Relaxed structures from a DFT study of Si on C's site at the Si core of the Lomer edge dislocation in SiC (F-43m)

They can include metastable forms and reference structures, such as a clean host or a free molecule. Learned potentials proposed many of the starting structures, and made any amorphous part.

The defect in the dipole's cell (C279Si281), relaxed in r2SCAN:
560
Lattice="15.3561 -15.482 -1.5404 15.3562 15.482 1.5401 0 0 12.3218" pbc="T T T"
Si 15.313 -13.813 0
C 16.968 -12.72 0
C 13.915 -12.646 0
Si 15.747 -9.394 0.001
Si 18.827 -9.441 0
Si 12.737 -9.316 0.001
Si 9.728 -9.205 0
C 20.431 -8.352 0
C 14.276 -8.262 0
C 17.313 -8.303 0
C 8.186 -8.194 0
C 11.269 -8.206 0
Si 6.647 -5.16 0.001
Si 9.725 -5.162 0
Si 12.734 -5.073 0
Si 15.731 -4.99 0
Si 18.82 -4.949 0
Si 21.965 -4.88 0
Si 25.121 -4.88 0
C 8.187 -4.177 0
C 5.178 -4.054 0.001
C 11.197 -4.061 0
C 14.164 -3.908 0
C 17.214 -3.862 0
C 20.339 -3.792 0
C 26.748 -3.788 0
C 23.543 -3.693 0
Si 7.041 -1.035 -0.001
Si 9.338 -1.046 0
Si 4.19 -0.656 -0.007
Si 12.197 -0.683 0
Si 1.127 -0.565 -0.004
Si 15.249 -0.589 0
Si 18.355 -0.521 0
Si 28.725 -0.494 -0.007
Si 21.552 -0.369 0
Si 25.539 -0.362 -0.001
C 15.066 -14.899 1.54
Si 14.073 -11.56 1.541
Si 17.122 -11.628 1.54
C 18.758 -10.559 1.54
C 15.664 -10.486 1.54
C 12.678 -10.371 1.54
Si 8.187 -7.183 1.541
Si 11.272 -7.186 1.541
Si 14.287 -7.195 1.541
Si 17.324 -7.192 1.54
Si 20.433 -7.204 1.54
Si 23.54 -7.209 1.54
C 6.641 -6.175 1.541
C 9.734 -6.176 1.541
C 12.778 -6.118 1.541
C 15.787 -6.082 1.54
C 18.866 -6.075 1.54
C 21.986 -6.036 1.54
Si 8.19 -3.174 1.54
Si 5.256 -3.008 1.539
Si 11.126 -3.02 1.54
Si 14.041 -2.824 1.541
Si 17.095 -2.761 1.54
Si 20.255 -2.668 1.54
Si 26.826 -2.66 1.538
Si 23.54 -2.536 1.54
C 9.606 -2.052 1.54
C 6.778 -2.044 1.54
C 12.446 -1.762 1.54
C 3.951 -1.73 1.527
C 15.464 -1.674 1.541
C 18.558 -1.615 1.541
C 28.511 -1.581 1.525
C 21.77 -1.483 1.54
C 25.312 -1.477 1.539
Si 6.24 1.441 1.54
Si 10.137 1.426 1.538
Si 3.049 1.605 1.54
Si 13.326 1.589 1.539
Si 16.418 1.654 1.539
Si 19.442 1.749 1.539
Si 27.648 1.766 1.54
Si 22.261 2.077 1.538
Si 24.837 2.085 1.54
C 8.181 2.407 1.54
C 11.588 2.643 1.536
C 4.78 2.659 1.54
C 14.762 2.747 1.538
C 17.817 2.819 1.538
C 20.708 3.034 1.535
C 26.387 3.054 1.54
C 23.546 3.319 1.539
Si 6.62 5.946 1.541
Si 9.75 5.942 1.54
Si 12.9 6.029 1.538
Si 15.985 6.077 1.539
Si 18.998 6.153 1.538
Si 22.003 6.272 1.54
C 8.186 7.11 1.54
C 11.298 7.125 1.54
C 14.416 7.169 1.538
C 17.458 7.208 1.537
C 20.461 7.272 1.54
Si 18.996 10.415 1.54
Si 12.912 10.537 1.538
Si 16 10.5 1.506
C 14.515 11.634 1.533
C 17.571 11.589 1.534
C 15.946 9.4 3.009
Si 15.313 -13.815 3.08
C 16.968 -12.721 3.08
C 13.915 -12.648 3.08
Si 15.747 -9.395 3.08
Si 18.825 -9.442 3.08
Si 12.738 -9.317 3.08
Si 9.732 -9.208 3.08
C 20.427 -8.353 3.08
C 14.277 -8.263 3.081
C 17.312 -8.303 3.08
C 8.192 -8.197 3.08
C 11.272 -8.207 3.08
Si 6.655 -5.159 3.081
Si 9.728 -5.162 3.081
Si 12.736 -5.073 3.081
Si 15.731 -4.99 3.081
Si 18.818 -4.949 3.081
Si 21.96 -4.88 3.081
Si 25.11 -4.879 3.08
C 8.192 -4.175 3.08
C 5.187 -4.051 3.08
C 11.199 -4.06 3.081
C 14.164 -3.908 3.081
C 17.214 -3.861 3.081
C 20.336 -3.791 3.08
C 26.74 -3.787 3.079
C 23.538 -3.691 3.08
Si 7.042 -1.035 3.08
Si 9.339 -1.044 3.08
Si 4.186 -0.663 3.078
Si 12.198 -0.682 3.08
Si 1.126 -0.573 3.078
Si 15.25 -0.587 3.081
Si 18.355 -0.519 3.081
Si 28.728 -0.506 3.079
Si 21.551 -0.367 3.08
Si 25.537 -0.363 3.08
C 5.903 0.384 3.08
C 10.478 0.372 3.08
C 2.801 0.522 3.08
C 13.576 0.51 3.08
C 16.664 0.571 3.081
C 19.763 0.667 3.08
C 27.324 0.681 3.08
C 22.729 1.064 3.08
C 24.365 1.068 3.08
Si 8.182 3.574 3.08
Si 11.456 3.744 3.073
Si 4.905 3.763 3.08
Si 14.605 3.838 3.076
Si 17.661 3.906 3.076
Si 20.622 4.082 3.073
Si 26.48 4.103 3.08
Si 23.548 4.284 3.079
C 6.593 4.783 3.08
C 9.771 4.776 3.078
C 12.955 4.893 3.065
C 16.066 4.979 3.075
C 19.071 5.079 3.064
C 22.018 5.262 3.078
C 25.075 5.27 3.08
Si 11.291 8.274 3.081
Si 14.401 8.286 3.074
Si 17.45 8.281 3.073
Si 20.461 8.293 3.082
C 9.74 9.446 3.081
C 12.862 9.406 3.079
C 18.954 9.365 3.081
Si 17.719 12.706 3.054
Si 14.613 12.766 3.056
C 16.269 13.83 3.071
Si 16.021 10.65 4.409
C 15.066 -14.899 4.621
Si 14.073 -11.56 4.62
Si 17.122 -11.629 4.62
C 18.758 -10.559 4.621
C 15.664 -10.487 4.621
C 12.678 -10.371 4.621
Si 8.203 -7.185 4.621
Si 11.277 -7.187 4.621
Si 14.288 -7.195 4.621
Si 17.322 -7.192 4.621
Si 20.426 -7.204 4.621
Si 23.52 -7.209 4.621
C 6.669 -6.175 4.621
C 9.743 -6.176 4.621
C 12.78 -6.118 4.621
C 15.787 -6.082 4.621
C 18.862 -6.075 4.621
C 21.972 -6.036 4.621
Si 8.19 -3.173 4.621
Si 5.256 -3.01 4.621
Si 11.126 -3.019 4.621
Si 14.041 -2.824 4.621
Si 17.095 -2.76 4.621
Si 20.254 -2.667 4.621
Si 26.828 -2.664 4.621
Si 23.54 -2.537 4.621
C 9.607 -2.05 4.621
C 6.777 -2.043 4.621
C 12.446 -1.761 4.621
C 3.94 -1.744 4.621
C 15.464 -1.673 4.621
C 18.558 -1.614 4.621
C 28.523 -1.602 4.621
C 21.77 -1.482 4.621
C 25.314 -1.478 4.621
Si 6.239 1.441 4.621
Si 10.138 1.428 4.62
Si 3.048 1.603 4.621
Si 13.325 1.592 4.62
Si 16.418 1.657 4.62
Si 19.441 1.752 4.62
Si 27.648 1.764 4.621
Si 22.26 2.08 4.62
Si 24.836 2.085 4.62
C 8.18 2.407 4.62
C 11.589 2.647 4.619
C 4.779 2.658 4.621
C 14.761 2.751 4.62
C 17.817 2.823 4.62
C 20.707 3.038 4.619
C 26.387 3.053 4.62
C 23.546 3.319 4.62
Si 6.615 5.944 4.62
Si 9.739 5.938 4.619
Si 12.873 5.998 4.598
Si 15.982 6.067 4.616
Si 19.023 6.122 4.598
Si 22.012 6.267 4.619
C 8.177 7.108 4.621
C 11.281 7.118 4.618
C 14.375 7.117 4.582
C 17.492 7.155 4.58
C 20.471 7.265 4.619
Si 19.005 10.416 4.617
Si 12.899 10.534 4.615
C 17.617 11.64 4.58
C 14.482 11.683 4.581
Si 15.313 -13.813 6.161
C 16.968 -12.72 6.161
C 13.915 -12.646 6.161
Si 15.747 -9.395 6.161
Si 18.825 -9.441 6.161
Si 12.738 -9.317 6.161
Si 9.731 -9.208 6.162
C 20.427 -8.353 6.161
C 14.277 -8.263 6.161
C 17.312 -8.303 6.161
C 8.192 -8.197 6.162
C 11.272 -8.206 6.161
Si 6.655 -5.159 6.161
Si 9.729 -5.162 6.161
Si 12.736 -5.073 6.161
Si 15.731 -4.99 6.161
Si 18.818 -4.949 6.161
Si 21.96 -4.88 6.161
Si 25.11 -4.879 6.161
C 8.192 -4.174 6.162
C 5.187 -4.051 6.162
C 11.199 -4.06 6.161
C 14.164 -3.908 6.161
C 17.214 -3.861 6.161
C 20.336 -3.791 6.161
C 26.74 -3.787 6.163
C 23.537 -3.691 6.162
Si 7.042 -1.035 6.161
Si 9.339 -1.043 6.161
Si 4.186 -0.663 6.164
Si 12.198 -0.681 6.161
Si 1.126 -0.573 6.164
Si 15.25 -0.586 6.161
Si 18.355 -0.519 6.161
Si 28.728 -0.506 6.163
Si 21.551 -0.367 6.161
Si 25.537 -0.363 6.161
C 5.903 0.384 6.162
C 10.477 0.373 6.161
C 2.8 0.522 6.162
C 13.575 0.511 6.161
C 16.664 0.572 6.161
C 19.762 0.668 6.161
C 27.324 0.681 6.161
C 22.729 1.065 6.161
C 24.365 1.069 6.161
Si 8.181 3.574 6.161
Si 11.457 3.748 6.161
Si 4.905 3.763 6.161
Si 14.604 3.842 6.161
Si 17.661 3.91 6.161
Si 20.618 4.088 6.161
Si 26.48 4.103 6.161
Si 23.548 4.284 6.161
C 6.591 4.783 6.161
C 9.769 4.776 6.161
C 12.958 4.906 6.161
C 16.065 4.984 6.161
C 19.064 5.093 6.161
C 22.018 5.263 6.161
C 25.075 5.27 6.161
Si 14.18 8.131 6.161
Si 17.638 8.13 6.161
Si 11.235 8.275 6.161
Si 20.504 8.29 6.161
C 9.702 9.446 6.161
C 12.768 9.4 6.161
Si 15.921 9.406 6.161
C 19.022 9.365 6.161
Si 14.634 12.738 6.161
Si 17.701 12.684 6.161
C 16.268 13.82 6.161
C 15.065 -14.893 7.704
Si 14.073 -11.558 7.701
Si 17.122 -11.627 7.701
C 18.759 -10.558 7.701
C 15.664 -10.485 7.701
C 12.677 -10.37 7.701
Si 8.187 -7.183 7.701
Si 11.272 -7.186 7.701
Si 14.287 -7.195 7.701
Si 17.324 -7.192 7.701
Si 20.433 -7.204 7.701
Si 23.54 -7.209 7.701
C 6.641 -6.176 7.701
C 9.734 -6.176 7.701
C 12.778 -6.119 7.701
C 15.787 -6.082 7.701
C 18.866 -6.075 7.701
C 21.986 -6.036 7.701
Si 8.19 -3.173 7.702
Si 5.256 -3.007 7.703
Si 11.126 -3.019 7.702
Si 14.041 -2.824 7.701
Si 17.095 -2.76 7.701
Si 20.255 -2.668 7.701
Si 26.826 -2.66 7.704
Si 23.54 -2.536 7.702
C 9.607 -2.05 7.702
C 6.778 -2.043 7.702
C 12.446 -1.761 7.701
C 3.951 -1.73 7.715
C 15.464 -1.673 7.701
C 18.558 -1.614 7.701
C 28.511 -1.581 7.716
C 21.77 -1.482 7.702
C 25.312 -1.477 7.702
Si 6.239 1.442 7.702
Si 10.137 1.428 7.702
Si 3.049 1.605 7.702
Si 13.325 1.592 7.702
Si 16.418 1.657 7.702
Si 19.441 1.752 7.702
Si 27.648 1.766 7.702
Si 22.26 2.08 7.702
Si 24.836 2.086 7.702
C 8.18 2.407 7.702
C 11.589 2.647 7.703
C 4.78 2.659 7.702
C 14.761 2.751 7.702
C 17.817 2.823 7.702
C 20.706 3.039 7.703
C 26.386 3.054 7.701
C 23.546 3.32 7.702
Si 6.615 5.945 7.702
Si 9.739 5.938 7.703
Si 12.873 5.998 7.725
Si 15.982 6.067 7.706
Si 19.023 6.122 7.724
Si 22.011 6.267 7.703
C 8.177 7.108 7.701
C 11.281 7.118 7.704
C 14.375 7.117 7.74
C 17.492 7.155 7.743
C 20.471 7.265 7.703
Si 19.005 10.416 7.705
Si 12.899 10.534 7.707
C 17.617 11.64 7.742
C 14.482 11.683 7.741
Si 16.021 10.651 7.913
Si 15.313 -13.807 9.242
C 16.968 -12.716 9.242
C 13.914 -12.642 9.242
Si 15.747 -9.394 9.241
Si 18.827 -9.441 9.241
Si 12.737 -9.316 9.242
Si 9.728 -9.206 9.242
C 20.431 -8.352 9.241
C 14.276 -8.263 9.241
C 17.313 -8.303 9.241
C 8.186 -8.194 9.242
C 11.269 -8.206 9.242
Si 6.648 -5.16 9.241
Si 9.725 -5.162 9.241
Si 12.734 -5.073 9.241
Si 15.731 -4.99 9.241
Si 18.82 -4.949 9.241
Si 21.965 -4.88 9.241
Si 25.121 -4.88 9.241
C 8.187 -4.177 9.241
C 5.178 -4.054 9.241
C 11.197 -4.061 9.241
C 14.164 -3.908 9.241
C 17.214 -3.862 9.241
C 20.339 -3.792 9.241
C 26.748 -3.788 9.242
C 23.543 -3.693 9.241
Si 7.042 -1.034 9.243
Si 9.339 -1.044 9.242
Si 4.19 -0.656 9.249
Si 12.197 -0.682 9.242
Si 1.127 -0.565 9.246
Si 15.25 -0.587 9.242
Si 18.355 -0.52 9.242
Si 28.725 -0.494 9.249
Si 21.552 -0.367 9.242
Si 25.537 -0.361 9.243
C 5.906 0.387 9.245
C 10.477 0.372 9.243
C 2.803 0.527 9.245
C 13.575 0.51 9.242
C 16.664 0.571 9.242
C 19.763 0.667 9.242
C 27.321 0.689 9.246
C 22.729 1.065 9.242
C 24.364 1.069 9.242
Si 8.182 3.575 9.242
Si 11.456 3.744 9.249
Si 4.906 3.764 9.242
Si 14.605 3.838 9.246
Si 17.661 3.906 9.246
Si 20.622 4.082 9.25
Si 26.479 4.105 9.241
Si 23.548 4.284 9.243
C 6.593 4.784 9.242
C 9.771 4.776 9.244
C 16.066 4.979 9.247
C 22.018 5.263 9.244
C 25.074 5.271 9.242
Si 11.291 8.274 9.241
Si 14.401 8.286 9.249
Si 17.45 8.281 9.249
Si 20.461 8.293 9.24
C 9.74 9.446 9.242
C 12.862 9.406 9.243
C 18.954 9.365 9.241
C 12.955 4.893 9.257
C 19.071 5.079 9.258
C 15.946 9.4 9.313
Si 17.719 12.706 9.268
Si 14.613 12.766 9.266
C 16.269 13.83 9.251
C 15.065 -14.893 10.779
Si 14.073 -11.558 10.782
Si 17.122 -11.626 10.782
C 18.76 -10.558 10.782
C 15.664 -10.485 10.782
C 12.676 -10.369 10.782
Si 8.185 -7.182 10.782
Si 11.271 -7.186 10.782
Si 14.287 -7.195 10.782
Si 17.325 -7.192 10.782
Si 20.434 -7.204 10.782
Si 23.543 -7.208 10.782
C 6.638 -6.175 10.782
C 9.733 -6.176 10.782
C 12.777 -6.119 10.782
C 15.787 -6.082 10.782
C 18.867 -6.075 10.782
C 21.988 -6.036 10.782
Si 8.187 -3.175 10.782
Si 5.251 -3.01 10.782
Si 11.125 -3.02 10.782
Si 14.04 -2.825 10.781
Si 17.096 -2.761 10.781
Si 20.256 -2.669 10.781
Si 26.831 -2.662 10.782
Si 23.543 -2.538 10.782
C 9.604 -2.053 10.781
C 6.774 -2.045 10.782
C 12.445 -1.763 10.781
C 3.936 -1.745 10.782
C 15.464 -1.674 10.781
C 18.559 -1.616 10.781
C 28.525 -1.598 10.782
C 21.772 -1.483 10.781
C 25.316 -1.478 10.782
Si 6.244 1.446 10.782
Si 10.137 1.426 10.784
Si 3.05 1.61 10.782
Si 13.325 1.59 10.783
Si 16.418 1.654 10.783
Si 19.442 1.75 10.783
Si 27.646 1.773 10.782
Si 22.261 2.078 10.784
Si 24.837 2.087 10.782
C 8.181 2.408 10.783
C 11.588 2.643 10.786
C 4.782 2.661 10.782
C 14.762 2.747 10.784
C 17.817 2.819 10.784
C 20.708 3.034 10.787
C 26.384 3.059 10.782
C 23.545 3.32 10.783
Si 6.62 5.946 10.782
Si 9.75 5.942 10.782
Si 12.9 6.029 10.785
Si 15.985 6.077 10.783
Si 18.998 6.153 10.785
Si 22.003 6.272 10.782
C 8.186 7.11 10.782
C 11.298 7.125 10.782
C 14.416 7.169 10.785
C 17.458 7.208 10.785
C 20.461 7.272 10.782
Si 18.996 10.415 10.783
Si 12.912 10.537 10.784
Si 16 10.5 10.816
C 14.515 11.634 10.789
C 17.571 11.589 10.789
C 5.906 0.387 12.319
C 10.476 0.368 12.322
C 2.803 0.527 12.319
C 13.575 0.507 12.322
C 16.665 0.568 12.322
C 19.763 0.664 12.322
C 27.321 0.689 12.317
C 22.732 1.061 12.322
C 24.366 1.068 12.321
Si 8.185 3.577 12.322
Si 4.907 3.765 12.322
Si 11.464 3.753 12.322
Si 14.608 3.842 12.322
Si 17.659 3.909 12.322
Si 20.613 4.091 12.322
Si 26.477 4.106 12.323
Si 23.545 4.286 12.322
C 6.596 4.785 12.322
C 9.777 4.78 12.322
C 12.969 4.912 12.322
C 16.068 4.984 12.322
C 19.057 5.098 12.322
C 22.013 5.266 12.322
C 25.072 5.273 12.322
Si 11.297 8.276 12.322
Si 14.406 8.285 12.322
Si 17.445 8.282 12.322
Si 20.457 8.294 12.322
C 9.743 9.446 12.322
C 12.865 9.407 12.322
C 15.943 9.397 12.322
C 18.952 9.365 12.322
Si 14.633 12.74 12.322
Si 17.696 12.676 12.322
C 16.269 13.825 12.322
